Relaxed surfaces of Ti9O2N4 (P-3c1)

Miller indices refer to the conventional cell with roughly a = 5.2 Å, c = 14.5 Å. A slab's termination, or an adsorbate's site, needn't be the most stable one. Unless it was free, the lattice is the bulk crystal's, which may come from another functional.

A (11-22) slab (40 N, 20 O and 90 Ti atoms), relaxed in r2SCAN:
150
Lattice="8.9541 0 0 0 15.3111 0 0 0 27.6084" pbc="T T F"
N 2.934 9.024 7.688
N 5.95 11.104 7.947
Ti 7.324 12.517 7.925
Ti 1.433 12.667 7.93
O 8.907 11.261 7.981
Ti 4.572 12.631 7.957
O 4.448 3.677 8.33
Ti 4.517 9.801 8.534
Ti 1.478 9.944 8.489
Ti 2.915 7.373 8.632
Ti 7.459 9.827 8.567
Ti 8.884 7.203 8.68
Ti 6.079 7.291 8.743
N 7.44 5.763 8.757
N 1.49 5.919 8.835
N 2.991 13.469 8.8
N 5.984 13.671 8.861
Ti 2.999 4.56 9.307
Ti 4.424 2.096 9.38
Ti 5.973 4.474 9.381
Ti 8.952 4.554 9.382
O 8.933 0.466 9.617
Ti 1.495 1.885 9.569
Ti 7.478 1.907 9.57
N 3.02 0.675 9.714
O 4.481 8.085 9.748
N 7.469 8.204 9.824
Ti 1.575 14.417 10.047
Ti 4.441 14.445 10.015
Ti 2.938 11.821 10.139
Ti 0.066 11.829 10.168
Ti 6.003 11.798 10.167
Ti 7.444 14.357 10.191
N 5.962 2.686 10.531
N 1.506 10.296 10.506
O 8.941 2.852 10.594
O 4.465 10.453 10.578
Ti 1.558 6.437 10.987
Ti 4.453 6.406 10.999
Ti 7.48 6.4 10.986
Ti 0.03 8.968 10.951
Ti 3.009 8.981 11.027
Ti 5.957 8.977 11.007
N 2.977 4.94 11.316
N 7.477 12.599 11.319
N 5.957 5.096 11.411
N 1.501 12.791 11.367
Ti 4.503 3.62 11.743
Ti 0.002 1.036 11.8
Ti 5.967 1.041 11.782
Ti 2.97 1.063 11.79
Ti 1.512 3.601 11.818
Ti 7.397 3.613 11.791
O 4.48 14.88 12.09
O 0.02 7.216 12.178
N 2.992 7.371 12.248
N 7.448 15.021 12.198
Ti 1.514 11.009 12.531
Ti 5.997 13.51 12.549
Ti 8.918 13.527 12.531
Ti 4.524 10.962 12.638
Ti 7.414 10.988 12.621
Ti 2.967 13.514 12.595
N 1.492 1.799 12.975
O 4.468 1.959 13.02
N 5.986 9.458 12.988
O 0.005 9.637 13.008
Ti 2.991 5.584 13.341
Ti 6.022 5.562 13.416
Ti 8.905 5.556 13.435
Ti 1.481 8.148 13.415
Ti 4.477 8.147 13.44
Ti 7.492 8.148 13.399
N 7.463 4.074 13.791
N 1.491 4.256 13.818
N 2.984 11.735 13.756
N 5.97 11.906 13.853
Ti 1.462 0.182 14.209
Ti 4.477 0.182 14.169
Ti 7.473 0.181 14.193
Ti 0.049 2.773 14.173
Ti 2.932 2.767 14.193
Ti 5.963 2.745 14.268
O 4.486 6.37 14.588
N 7.462 6.53 14.633
O 8.949 14.003 14.601
N 2.968 14.182 14.62
Ti 5.987 10.126 15.014
Ti 1.54 12.652 14.988
Ti 4.43 12.678 14.97
Ti 0.036 10.113 15.077
Ti 2.957 10.13 15.059
Ti 7.44 12.631 15.078
N 5.962 0.958 15.36
O 8.934 1.113 15.43
N 1.506 8.62 15.411
O 4.474 8.76 15.518
Ti 1.557 4.716 15.817
Ti 7.442 4.728 15.79
Ti 2.987 7.288 15.826
Ti 5.984 7.266 15.818
Ti 8.952 7.293 15.808
Ti 4.451 4.709 15.866
N 2.997 3.233 16.197
N 7.453 10.849 16.241
N 5.977 3.389 16.293
N 1.477 11.041 16.289
Ti 1.474 1.929 16.623
Ti 4.501 1.924 16.609
Ti 7.396 1.892 16.621
Ti 2.997 14.664 16.602
Ti 5.945 14.659 16.581
Ti 8.924 14.672 16.658
O 0.013 5.478 17.015
O 4.489 13.187 17.03
N 2.993 5.643 17.077
N 7.448 13.345 17.103
Ti 1.51 9.283 17.417
Ti 2.951 11.842 17.441
Ti 8.888 11.812 17.441
Ti 6.016 11.819 17.47
Ti 4.513 9.195 17.593
Ti 7.379 9.223 17.561
N 1.485 0.125 17.784
O 4.473 0.244 17.86
N 5.934 7.654 17.894
Ti 1.476 6.422 18.038
Ti 7.459 6.444 18.04
O 0.021 7.863 17.991
Ti 0.002 3.776 18.226
Ti 2.981 3.855 18.227
Ti 4.53 6.233 18.229
Ti 5.955 3.769 18.301
N 2.97 9.97 18.748
N 7.464 2.41 18.773
N 5.963 10.171 18.808
Ti 2.876 1.038 18.865
Ti 0.07 1.126 18.929
N 1.514 2.566 18.851
Ti 6.039 0.956 18.976
Ti 1.495 13.813 19.041
Ti 7.476 13.696 19.119
Ti 4.437 13.839 19.075
O 4.506 4.652 19.279
O 0.047 12.379 19.627
Ti 4.382 11.009 19.651
Ti 7.521 10.974 19.678
Ti 1.63 11.123 19.684
N 3.004 12.537 19.662
N 6.02 14.617 19.92

A (01-15) slab (40 N, 20 O and 90 Ti atoms), relaxed in r2SCAN with the first 70 atoms held:
150
Lattice="5.1696 0 0 -2.5848 26.6233 0 0 0 28.8207" pbc="T T F"
N 0 24.014 11.676
Ti 0.825 4.441 11.825
Ti 3.499 13.286 11.777
Ti 0.857 22.156 11.788
N 0 2.56 11.917
O 0 20.218 12.057
Ti 4.325 0.655 12.214
Ti 1.713 9.479 12.197
Ti -0.845 18.304 12.18
O 2.585 25.363 12.337
N 0 16.398 12.477
Ti 3.499 5.672 12.618
Ti 0.825 14.517 12.569
Ti -1.728 23.425 12.606
N 2.585 21.568 12.719
N 0 12.584 12.887
Ti 1.67 1.857 12.988
Ti -0.857 10.727 13
Ti 1.759 19.635 13.037
N 2.585 17.754 13.129
O 0 8.789 13.269
Ti 0.845 6.874 13.392
Ti 3.43 15.848 13.426
Ti 0.872 24.673 13.409
O 2.585 13.934 13.549
N 0 4.969 13.689
Ti 4.344 3.087 13.781
Ti 1.728 11.996 13.817
Ti -0.914 20.866 13.829
N 2.585 10.138 13.93
N 0 1.155 14.099
Ti 3.41 8.206 14.249
Ti 0.914 17.05 14.2
Ti -1.728 25.92 14.212
N 2.585 6.324 14.34
O 2.585 23.983 14.481
Ti 1.74 4.419 14.638
Ti -0.872 13.243 14.621
Ti 1.74 22.068 14.603
O 2.585 2.504 14.76
N 2.585 20.162 14.901
Ti 3.441 0.566 15.029
Ti 0.914 9.436 15.041
Ti -1.759 18.281 14.992
N 0 25.332 15.142
N 2.585 16.349 15.311
Ti 4.255 5.621 15.412
Ti 1.728 14.491 15.424
Ti -0.825 23.4 15.461
N 0 21.518 15.552
O 2.585 12.553 15.693
Ti 0.872 1.814 15.832
Ti 3.43 10.638 15.815
Ti 0.845 19.613 15.85
O 0 17.698 15.972
N 2.585 8.733 16.113
Ti 1.759 6.852 16.204
Ti -0.857 15.76 16.241
Ti 1.67 24.63 16.253
N 0 13.902 16.354
N 2.585 4.919 16.523
Ti 3.441 3.061 16.636
Ti -1.67 20.815 16.624
Ti 0.825 11.97 16.672
N 0 10.089 16.764
O 2.585 1.124 16.905
Ti 1.713 17.008 17.044
Ti -0.845 25.832 17.027
Ti 4.325 8.183 17.062
O 0 6.269 17.184
Ti 1.655 1.831 7.578
Ti 1.009 24.651 7.96
O 0.014 1.188 8.35
Ti 4.49 3.225 8.257
N 0.02 5.001 8.331
N 2.641 23.953 8.729
Ti -1.787 25.915 8.742
N 2.651 2.578 9.008
Ti 1.702 4.418 8.972
Ti -0.987 13.259 9.169
Ti 1.764 22.089 9.18
N 2.445 20.137 9.271
Ti 3.428 0.637 9.365
N 0.011 25.359 9.467
Ti 3.307 18.343 9.563
O 2.634 16.443 9.666
Ti -0.808 23.435 9.785
Ti 4.264 5.667 9.856
N 2.534 12.586 9.917
Ti 1.852 14.598 9.934
O -0.019 21.54 9.881
Ti 0.936 1.92 10.212
N -0.019 17.785 10.176
Ti 0.794 19.626 10.26
Ti 3.419 10.732 10.393
N 2.681 8.882 10.459
Ti 1.876 7.14 10.582
N 0.019 14.002 10.649
Ti -0.825 15.921 10.591
Ti 1.666 24.698 10.61
O 2.554 5.036 10.837
Ti 3.448 3.1 10.925
Ti 0.823 12.073 10.988
Ti -1.738 20.878 10.951
O 0.019 10.16 11.093
N 2.606 1.198 11.245
Ti -0.833 25.933 11.341
Ti 4.365 8.246 11.387
Ti 1.655 17.137 11.388
N 0.054 6.39 11.485
Ti 3.502 13.207 17.416
Ti 0.805 21.978 17.432
N -0.025 23.896 17.375
Ti 0.882 4.336 17.454
N -0.01 2.471 17.566
Ti 1.652 9.361 17.814
Ti -0.81 18.284 17.764
N 0.001 20.116 17.849
Ti 4.333 0.554 17.911
N 2.618 25.245 18.043
O 0.007 16.366 18.146
Ti -1.869 23.231 18.128
Ti 0.802 14.468 18.243
Ti 3.464 5.567 18.269
O 2.519 21.434 18.378
Ti 1.85 19.553 18.456
Ti 1.673 1.776 18.63
N -0.014 12.538 18.555
Ti -0.845 10.633 18.66
N 2.707 17.759 18.738
Ti 3.395 15.815 18.841
N -0.072 8.677 18.992
Ti 0.912 24.665 18.97
Ti 0.81 6.815 19.079
Ti 1.782 11.982 19.281
N 2.524 13.944 19.297
O -0.012 4.916 19.369
Ti 4.353 3.012 19.45
O 2.566 10.06 19.683
N -0.022 1.135 19.806
Ti 3.266 8.008 19.767
Ti -1.69 25.962 19.815
N 2.5 6.209 19.968
Ti 1.758 4.36 20.069
Ti -1.014 13.246 20.064
Ti 0.905 9.431 20.429
N 2.642 2.531 20.498
O -0.028 25.318 20.523
Ti 3.327 0.506 20.551
Ti 1.034 1.837 21.289

A (10-15) slab (40 N, 20 O and 90 Ti atoms), relaxed in r2SCAN:
150
Lattice="5.1696 0 0 2.5848 26.6233 0 0 0 26.4904" pbc="T T F"
Ti 0.959 7.272 7.614
Ti 3.505 16.069 7.614
Ti 6.165 25.053 7.631
N 2.767 0.208 7.699
N 5.349 9.071 7.723
O 2.786 17.943 7.664
Ti 1.784 1.932 7.936
N 2.487 3.765 7.906
O 5.095 12.656 7.915
N 2.44 21.496 7.881
Ti 4.384 10.8 7.963
Ti 6.928 19.682 7.956
Ti 3.322 5.489 8.249
Ti 5.935 14.399 8.202
Ti 3.297 23.195 8.2
N 2.608 11.493 8.739
Ti 4.311 0.817 8.784
O 5.201 2.627 8.786
Ti 1.752 9.677 8.779
Ti 4.326 18.53 8.76
N 5.201 20.335 8.779
Ti 0.894 4.455 9.01
N 5.099 6.364 8.968
Ti 3.432 13.308 8.954
N 2.496 15.233 9.005
Ti 6.031 22.154 8.974
O 5.065 24.133 8.976
Ti 4.327 8.276 9.415
Ti 1.713 17.142 9.429
Ti 4.262 26.052 9.36
Ti 3.444 20.961 9.74
Ti 3.421 3.238 9.808
Ti 6.035 12.079 9.771
N 2.58 5.184 10.087
O 5.16 14.042 10.058
N 2.576 22.93 10.058
Ti 1.665 7.047 10.178
Ti 4.245 15.941 10.186
Ti 6.865 24.823 10.167
N 0.02 0.025 10.381
O 2.614 8.9 10.407
N 5.187 17.762 10.373
Ti 3.485 10.854 10.632
Ti 0.873 1.96 10.679
Ti 6.022 19.687 10.664
Ti 4.336 5.83 10.955
Ti 1.773 14.702 10.969
Ti 4.317 23.561 10.967
O 5.181 25.494 11.248
N 5.193 7.749 11.285
N 2.59 16.622 11.277
Ti 6.054 9.635 11.439
Ti 3.51 18.482 11.434
Ti 3.516 0.779 11.45
N 2.607 2.609 11.581
N 5.193 11.483 11.552
O 2.606 20.366 11.57
Ti 1.781 4.514 11.842
Ti 6.9 22.291 11.805
Ti 4.331 13.39 11.867
Ti 3.467 8.359 12.222
Ti 6.028 17.254 12.192
Ti 3.431 26.148 12.216
N 5.183 1.451 12.54
O 2.593 10.316 12.512
N 5.174 19.19 12.537
Ti 4.272 3.287 12.677
Ti 1.679 12.183 12.668
N 2.581 14.027 12.744
Ti 4.305 21.044 12.66
N 5.169 22.899 12.718
O 5.179 5.166 12.773
Ti 0.844 7.099 13.047
Ti 3.396 15.939 13.04
Ti 5.999 24.817 13.059
Ti 1.756 2.08 13.432
Ti 6.911 19.797 13.444
Ti 4.358 10.957 13.451
N 5.173 12.869 13.747
O 2.575 21.73 13.718
N 2.586 3.997 13.772
Ti 3.449 5.853 13.831
Ti 6.075 14.713 13.822
Ti 3.482 23.609 13.814
N 2.58 7.706 13.954
O 5.161 16.58 13.979
N 2.571 25.445 13.95
Ti 4.324 0.748 14.275
Ti 1.727 9.642 14.299
Ti 4.288 18.537 14.268
Ti 3.423 13.506 14.623
Ti 5.974 22.382 14.648
Ti 0.855 4.605 14.686
O 5.149 6.531 14.92
N 2.561 15.413 14.938
N 5.147 24.287 14.91
Ti 4.239 26.117 15.04
Ti 4.245 8.414 15.056
Ti 1.7 17.262 15.052
O 2.574 1.403 15.242
N 5.165 10.274 15.213
N 2.562 19.148 15.205
Ti 3.437 3.335 15.523
Ti 5.981 12.195 15.522
Ti 3.418 21.066 15.535
Ti 1.732 7.21 15.827
Ti 6.881 24.936 15.811
Ti 4.27 16.043 15.859
N 5.15 0.248 16.109
N 2.567 9.134 16.117
O 5.14 17.996 16.083
Ti 0.889 2.074 16.323
Ti 3.51 10.956 16.304
Ti 6.089 19.85 16.313
N 5.178 3.967 16.433
O 2.594 12.855 16.432
N 5.174 21.713 16.404
Ti 1.719 14.817 16.719
Ti 4.333 23.658 16.683
Ti 4.31 5.936 16.751
Ti 3.492 0.844 17.13
Ti 6.041 9.754 17.061
Ti 3.428 18.621 17.075
O 2.69 2.763 17.514
Ti 1.723 4.742 17.517
N 5.258 11.663 17.485
Ti 4.322 13.588 17.537
N 2.656 20.532 17.523
Ti 6.86 22.442 17.48
N 2.554 6.561 17.711
Ti 3.429 8.367 17.73
Ti 6.002 17.219 17.711
O 2.553 24.269 17.704
Ti 3.444 26.079 17.706
N 5.146 15.404 17.752
Ti 4.433 21.408 18.241
Ti 4.458 3.701 18.29
Ti 1.819 12.497 18.288
Ti 0.826 7.215 18.535
Ti 3.371 16.097 18.527
N 5.314 5.4 18.609
O 2.66 14.24 18.575
N 5.267 23.131 18.585
Ti 5.97 24.965 18.554
N 2.402 0.065 18.791
O 4.969 8.953 18.827
N 2.405 17.825 18.768
Ti 1.589 1.843 18.859
Ti 4.25 10.828 18.876
Ti 6.795 19.625 18.877

A (11-24) slab (40 N, 20 O and 90 Ti atoms), relaxed in r2SCAN with the first 50 atoms held:
150
Lattice="8.9541 0 0 0 17.7371 0 0 0 25.7885" pbc="T T F"
N 7.462 4.273 11.442
Ti 2.973 5.847 11.446
N 7.462 13.141 11.442
Ti 5.981 2.85 11.546
Ti 0.04 2.902 11.474
Ti 2.933 2.89 11.49
Ti 6.021 5.807 11.502
Ti 8.914 5.795 11.518
N 1.492 4.424 11.55
N 1.492 13.293 11.55
N 5.969 0.808 12.138
N 5.969 9.677 12.138
O 0 0.95 12.239
Ti 1.484 8.283 12.192
Ti 4.477 8.275 12.204
Ti 7.47 8.283 12.192
O 0 9.819 12.239
Ti 4.517 11.226 12.233
Ti 7.41 11.237 12.217
Ti 1.504 11.277 12.161
O 4.477 6.24 12.853
Ti 2.973 13.65 12.932
Ti 6.021 13.69 12.876
Ti 8.914 13.702 12.86
O 4.477 15.108 12.853
Ti 2.993 16.644 12.9
Ti 5.961 16.644 12.9
Ti 0 16.653 12.888
N 7.462 6.382 12.955
N 7.462 15.25 12.955
N 2.985 2.766 13.542
Ti 7.45 4.34 13.546
N 2.985 11.634 13.542
Ti 1.504 1.343 13.647
Ti 4.517 1.395 13.574
Ti 7.41 1.383 13.59
Ti 1.544 4.3 13.603
Ti 4.437 4.289 13.619
N 5.969 2.917 13.651
N 5.969 11.786 13.651
N 1.492 8.17 14.238
N 1.492 17.039 14.238
Ti 0 6.768 14.305
Ti 2.993 6.777 14.292
Ti 5.961 6.777 14.292
O 4.477 8.312 14.34
Ti 0.04 9.719 14.333
Ti 2.933 9.73 14.317
Ti 5.981 9.771 14.261
O 4.477 17.181 14.34
N 1.42 16.165 7.603
N 5.947 12.595 7.759
O 0.018 12.824 7.85
Ti 7.477 11.189 8.148
Ti 7.345 14.022 8.125
Ti 4.541 14.098 8.142
Ti 1.446 14.345 8.08
O 8.919 3.911 8.216
Ti 4.54 11.196 8.174
Ti 1.475 11.452 8.178
O 4.443 0.389 8.485
N 7.442 0.524 8.603
O 4.479 9.233 8.703
Ti 2.961 16.66 8.713
Ti 5.967 16.705 8.744
Ti 8.933 16.838 8.673
Ti 5.937 1.772 8.849
Ti 8.816 2.082 8.811
N 7.473 9.354 8.77
Ti 3.002 1.871 8.906
N 2.966 5.81 9.164
N 5.951 5.949 9.3
N 2.987 14.638 9.306
Ti 1.495 4.366 9.419
Ti 4.476 4.5 9.421
Ti 7.477 4.509 9.396
Ti 4.414 7.335 9.401
N 5.961 14.755 9.418
Ti 7.313 7.472 9.512
Ti 1.591 7.253 9.57
N 1.478 2.327 10.032
Ti 2.972 9.756 10.025
O 4.485 2.466 10.128
Ti 5.955 9.731 10.093
Ti 0.015 9.755 10.076
N 1.479 11.175 10.087
Ti 0.013 12.727 10.136
Ti 2.922 12.742 10.104
Ti 6.003 12.71 10.106
O 4.452 11.291 10.185
O 0.002 7.76 10.712
O 8.945 16.612 10.714
Ti 1.489 0.402 10.778
Ti 4.483 0.366 10.8
Ti 7.448 0.395 10.798
N 3 7.866 10.841
Ti 7.457 15.146 10.806
Ti 1.535 15.175 10.796
Ti 4.428 15.181 10.76
N 2.968 16.727 10.845
O 8.944 4.754 14.976
Ti 1.544 12.175 14.993
Ti 4.447 12.212 14.962
Ti 7.431 12.204 15
O 0.02 13.624 14.989
Ti 4.467 15.146 15.028
Ti 1.478 15.16 14.965
Ti 7.477 15.172 15.003
N 3.001 4.865 15.081
N 2.97 13.74 15.107
N 7.472 1.293 15.61
N 1.503 1.416 15.718
Ti 2.958 2.845 15.658
Ti 6.007 2.846 15.679
Ti 8.927 2.805 15.732
N 7.464 10.116 15.656
Ti 0.045 17.63 15.673
Ti 2.946 17.606 15.674
Ti 5.967 17.639 15.69
N 1.486 10.258 15.781
Ti 1.484 5.333 16.207
Ti 4.609 5.104 16.312
Ti 7.459 8.136 16.345
Ti 7.466 5.226 16.395
Ti 4.471 8.06 16.41
Ti 1.52 8.24 16.382
N 5.957 15.584 16.365
N 5.988 6.621 16.494
O 8.94 15.696 16.453
O 0.033 6.759 16.618
Ti 3.098 10.516 16.942
Ti 8.874 10.725 16.925
O 4.48 3.211 17.017
Ti 6.083 10.82 16.953
N 7.476 3.416 17.125
Ti 3.026 13.508 17.113
Ti 5.992 13.639 17.067
Ti 8.91 13.641 17.108
O 4.496 12.057 17.222
N 7.482 12.226 17.338
N 3.044 8.707 17.521
Ti 1.51 1.17 17.645
Ti 4.451 1.329 17.61
Ti 7.413 1.48 17.609
Ti 7.352 16.247 17.645
Ti 1.51 16.092 17.732
Ti 4.555 16.309 17.704
N 2.966 17.547 17.902
N 5.977 17.733 18.014
N 1.576 14.232 18.078

A (10-12) slab (24 N, 12 O and 54 Ti atoms), relaxed in r2SCAN:
90
Lattice="5.1696 0 0 0 16.967 0 0 0 24.8262" pbc="T T F"
Ti 3.52 1.883 7.544
Ti 3.607 7.557 7.548
Ti 4.235 10.366 7.544
Ti 4.147 16.041 7.548
Ti 4.245 4.685 7.571
Ti 3.51 13.169 7.571
N 2.493 0.047 7.785
N 0.059 2.87 7.786
O 2.562 5.736 7.818
N 0.092 8.53 7.785
N 2.525 11.354 7.786
O 0.022 14.22 7.818
Ti 0.876 1.156 8.563
Ti 1.708 3.929 8.559
Ti 0.834 6.778 8.589
Ti 1.708 9.639 8.563
Ti 0.877 12.413 8.559
Ti 1.751 15.262 8.589
N 2.575 2.216 9.287
N 0.02 5.039 9.293
O 2.573 7.861 9.265
N 0.01 10.699 9.287
N 2.565 13.522 9.293
O 0.011 16.344 9.265
Ti 3.395 0.358 9.873
Ti 4.326 3.186 9.862
Ti 3.42 5.998 9.878
Ti 4.36 8.841 9.873
Ti 3.428 11.67 9.862
Ti 4.334 14.482 9.878
Ti 0.838 5.22 11.14
Ti 1.746 13.703 11.14
Ti 1.778 2.368 11.166
Ti 1.759 8.048 11.188
Ti 0.807 10.851 11.166
Ti 0.826 16.531 11.188
N 2.58 0.525 11.729
O 0.012 3.368 11.746
N 2.572 6.171 11.72
N 0.005 9.008 11.729
O 2.573 11.852 11.746
N 0.013 14.655 11.72
Ti 4.261 1.614 12.419
Ti 3.451 4.456 12.413
Ti 4.261 7.298 12.407
Ti 3.493 10.097 12.419
Ti 4.303 12.939 12.413
Ti 3.493 15.782 12.407
N 2.572 2.74 13.106
O 0.012 5.544 13.081
N 2.58 8.387 13.097
N 0.013 11.224 13.106
O 2.573 14.027 13.081
N 0.005 16.871 13.097
Ti 1.759 0.864 13.639
Ti 0.826 9.347 13.639
Ti 0.838 3.692 13.686
Ti 1.778 6.544 13.66
Ti 1.746 12.175 13.686
Ti 0.807 15.028 13.66
Ti 3.42 2.914 14.948
Ti 4.334 11.397 14.948
Ti 4.36 0.071 14.953
Ti 4.326 5.726 14.964
Ti 3.395 8.554 14.953
Ti 3.428 14.209 14.964
N 0.02 3.873 15.533
N 2.575 6.696 15.539
N 2.565 12.357 15.533
N 0.01 15.18 15.539
O 2.573 1.051 15.562
O 0.011 9.535 15.562
Ti 0.834 2.133 16.237
Ti 1.751 10.617 16.237
Ti 1.708 4.983 16.267
Ti 0.876 7.756 16.263
Ti 0.877 13.466 16.267
Ti 1.708 16.24 16.263
N 0.092 0.382 17.041
O 2.562 3.175 17.008
N 0.059 6.042 17.04
N 2.493 8.865 17.041
O 0.022 11.659 17.008
N 2.525 14.525 17.04
Ti 3.607 1.354 17.278
Ti 4.245 4.227 17.255
Ti 3.52 7.029 17.282
Ti 4.147 9.838 17.278
Ti 3.51 12.71 17.255
Ti 4.235 15.513 17.282

A (11-23) slab (32 N, 16 O and 72 Ti atoms), relaxed in r2SCAN:
120
Lattice="8.9541 0 0 4.477 16.3657 0 0 0 23.7347" pbc="T T F"
O 8.928 4.231 7.517
N 5.918 15.14 7.588
N 7.394 9.639 7.716
N 2.965 6.248 8.248
N 10.428 11.704 8.23
O 4.442 0.821 8.256
Ti 8.831 2.505 8.334
N 5.971 6.382 8.34
O 4.459 11.874 8.32
N 7.447 0.951 8.352
Ti 5.949 2.238 8.442
Ti 4.411 7.681 8.391
Ti 7.395 7.855 8.366
Ti 11.831 13.149 8.43
Ti 9.042 13.236 8.446
Ti 5.859 13.423 8.399
Ti 3.003 2.328 8.475
Ti 10.564 7.775 8.457
Ti 7.469 4.959 8.614
Ti 8.993 10.341 8.635
Ti 5.935 10.45 8.61
Ti 4.471 15.91 8.595
Ti 1.488 4.869 8.657
Ti 4.473 4.944 8.673
Ti 2.959 10.351 8.678
Ti 7.428 15.764 8.655
Ti 10.438 15.822 8.689
N 1.476 2.93 9.527
N 7.462 13.847 9.512
O 4.476 3.067 9.628
O 8.958 8.403 9.561
N 10.44 13.992 9.644
N 2.998 8.521 9.653
Ti 1.476 1.124 10.521
Ti 4.476 1.082 10.546
Ti 7.456 1.119 10.538
Ti 2.997 6.539 10.537
Ti 6.024 6.565 10.543
Ti 7.407 12.049 10.541
Ti 10.483 12.017 10.544
Ti 8.919 6.539 10.554
N 5.988 10.483 10.642
Ti 4.507 12.02 10.575
N 7.456 5.036 10.668
O 8.93 10.624 10.738
O 4.471 15.966 10.67
N 1.479 5.191 10.762
N 7.427 16.104 10.767
Ti 2.927 3.667 10.919
Ti 8.989 3.675 10.883
Ti 4.496 9.098 10.908
Ti 10.427 9.098 10.931
Ti 6.009 14.553 10.911
Ti 8.901 14.571 10.9
Ti 5.991 3.63 10.962
Ti 7.487 9.095 10.965
Ti 11.938 14.522 10.957
N 5.973 1.697 11.823
O 4.496 7.173 11.841
N 11.948 12.614 11.831
O 8.935 1.844 11.894
N 7.458 7.32 11.912
N 5.96 12.769 11.903
Ti 1.55 5.35 12.816
Ti 7.44 5.387 12.772
Ti 9.008 10.812 12.835
Ti 11.899 10.83 12.824
Ti 5.97 10.861 12.777
Ti 4.458 16.285 12.827
Ti 7.481 16.284 12.804
Ti 10.421 16.288 12.77
Ti 4.442 5.342 12.852
N 2.998 3.826 12.972
N 10.482 9.279 12.968
O 8.978 14.759 12.996
N 5.975 3.981 13.066
O 4.483 9.417 13.065
N 11.921 14.9 13.093
Ti 1.48 2.478 13.198
Ti 4.512 2.478 13.181
Ti 7.408 2.452 13.191
Ti 3.001 7.893 13.214
Ti 5.975 7.898 13.196
Ti 8.955 7.936 13.189
Ti 10.501 13.334 13.194
Ti 4.447 13.363 13.16
Ti 7.425 13.366 13.191
N 1.479 0.496 14.082
O 8.955 5.95 14.107
N 7.468 11.391 14.09
O 4.473 0.614 14.173
N 3.001 6.088 14.207
N 10.447 11.536 14.222
Ti 7.471 9.561 15.045
Ti 2.989 4.148 15.077
Ti 5.962 4.058 15.121
Ti 8.958 4.073 15.062
Ti 4.483 9.473 15.14
Ti 10.48 9.619 15.079
Ti 11.974 14.933 15.125
Ti 5.995 15.032 15.057
Ti 8.915 15.042 15.1
Ti 2.867 1.242 15.277
Ti 9.02 1.336 15.343
Ti 10.428 6.69 15.26
Ti 7.482 6.779 15.292
Ti 12.049 11.96 15.336
Ti 8.866 12.147 15.289
Ti 6.077 12.234 15.304
Ti 6.036 1.162 15.368
N 7.46 2.636 15.395
Ti 4.6 6.512 15.401
N 5.984 8.066 15.383
O 4.495 13.509 15.415
N 1.512 2.769 15.486
O 8.989 8.197 15.479
N 7.48 13.679 15.505
N 10.514 15.744 16.019
N 3.036 10.243 16.146
O 4.503 4.787 16.218

A (11-23) slab with CO added as an adsorbate (1 C, 32 N, 17 O and 72 Ti atoms), relaxed in r2SCAN with the first 72 atoms held:
122
Lattice="8.9541 0 0 4.477 16.3657 0 0 0 23.7347" pbc="T T F"
O 8.928 4.231 6.267
N 5.918 15.14 6.338
N 7.394 9.639 6.466
O 4.442 0.821 7.006
N 2.965 6.248 6.998
N 10.428 11.704 6.98
N 7.447 0.951 7.102
Ti 8.831 2.505 7.084
N 5.971 6.382 7.09
Ti 4.411 7.681 7.141
Ti 7.395 7.855 7.116
O 4.459 11.874 7.07
Ti 5.859 13.423 7.149
Ti 5.949 2.238 7.192
Ti 3.003 2.328 7.225
Ti 10.564 7.775 7.207
Ti 11.831 13.149 7.18
Ti 9.042 13.236 7.196
Ti 4.471 15.91 7.345
Ti 1.488 4.869 7.407
Ti 4.473 4.944 7.423
Ti 7.469 4.959 7.364
Ti 8.993 10.341 7.385
Ti 2.959 10.351 7.428
Ti 5.935 10.45 7.36
Ti 7.428 15.764 7.405
Ti 10.438 15.822 7.439
N 1.476 2.93 8.277
O 8.958 8.403 8.311
N 7.462 13.847 8.262
O 4.476 3.067 8.378
N 2.998 8.521 8.403
N 10.44 13.992 8.394
Ti 1.476 1.124 9.271
Ti 4.476 1.082 9.296
Ti 7.456 1.119 9.288
Ti 2.997 6.539 9.287
Ti 8.919 6.539 9.304
Ti 6.024 6.565 9.293
Ti 4.507 12.02 9.325
Ti 7.407 12.049 9.291
Ti 10.483 12.017 9.294
N 7.456 5.036 9.418
N 5.988 10.483 9.392
O 4.471 15.966 9.42
N 1.479 5.191 9.512
O 8.93 10.624 9.488
N 7.427 16.104 9.517
Ti 8.989 3.675 9.633
Ti 5.991 3.63 9.712
Ti 2.927 3.667 9.669
Ti 4.496 9.098 9.658
Ti 7.487 9.095 9.715
Ti 10.427 9.098 9.681
Ti 11.938 14.522 9.707
Ti 6.009 14.553 9.661
Ti 8.901 14.571 9.65
N 5.973 1.697 10.573
O 8.935 1.844 10.644
O 4.496 7.173 10.591
N 11.948 12.614 10.581
N 7.458 7.32 10.662
N 5.96 12.769 10.653
Ti 7.44 5.387 11.522
Ti 5.97 10.861 11.527
Ti 10.421 16.288 11.52
Ti 1.55 5.35 11.566
Ti 4.442 5.342 11.602
Ti 9.008 10.812 11.585
Ti 11.899 10.83 11.574
Ti 4.458 16.285 11.577
Ti 7.481 16.284 11.554
N 3 3.807 11.706
N 10.482 9.278 11.713
N 5.973 3.982 11.821
O 4.465 9.415 11.811
O 8.969 14.747 11.757
N 11.921 14.912 11.826
Ti 1.479 2.479 11.949
Ti 4.519 2.474 11.933
Ti 7.407 2.458 11.943
Ti 5.966 7.876 11.919
Ti 8.964 7.896 11.93
Ti 4.436 13.36 11.921
Ti 3.012 7.881 11.994
Ti 7.421 13.34 11.971
Ti 10.507 13.325 11.956
N 1.478 0.51 12.823
O 4.475 0.619 12.92
O 9 5.934 12.898
N 2.987 6.014 12.93
N 7.417 11.403 12.87
N 10.475 11.541 13.027
Ti 7.46 9.557 13.708
Ti 8.955 4.072 13.786
Ti 2.996 4.153 13.82
Ti 10.339 9.557 13.771
Ti 11.957 14.978 13.846
Ti 6.012 15.056 13.807
Ti 5.983 4.056 13.866
Ti 4.58 9.558 13.908
Ti 8.909 15.054 13.86
Ti 2.872 1.245 14.024
Ti 7.438 6.766 13.996
Ti 6.027 1.169 14.131
Ti 9.022 1.347 14.095
N 7.459 2.633 14.149
Ti 10.521 6.792 14.134
N 5.978 8.066 14.081
O 8.832 8.154 14.082
Ti 8.869 12.136 14.052
Ti 12.109 12.074 14.12
O 4.513 13.655 14.1
N 1.515 2.777 14.234
Ti 4.447 6.66 14.225
Ti 5.976 12.248 14.151
N 7.496 13.695 14.268
C 3.125 8.215 14.544
N 10.503 15.752 14.787
O 4.559 4.85 14.904
N 4.645 11.091 14.948
O 10.96 8.372 15.312
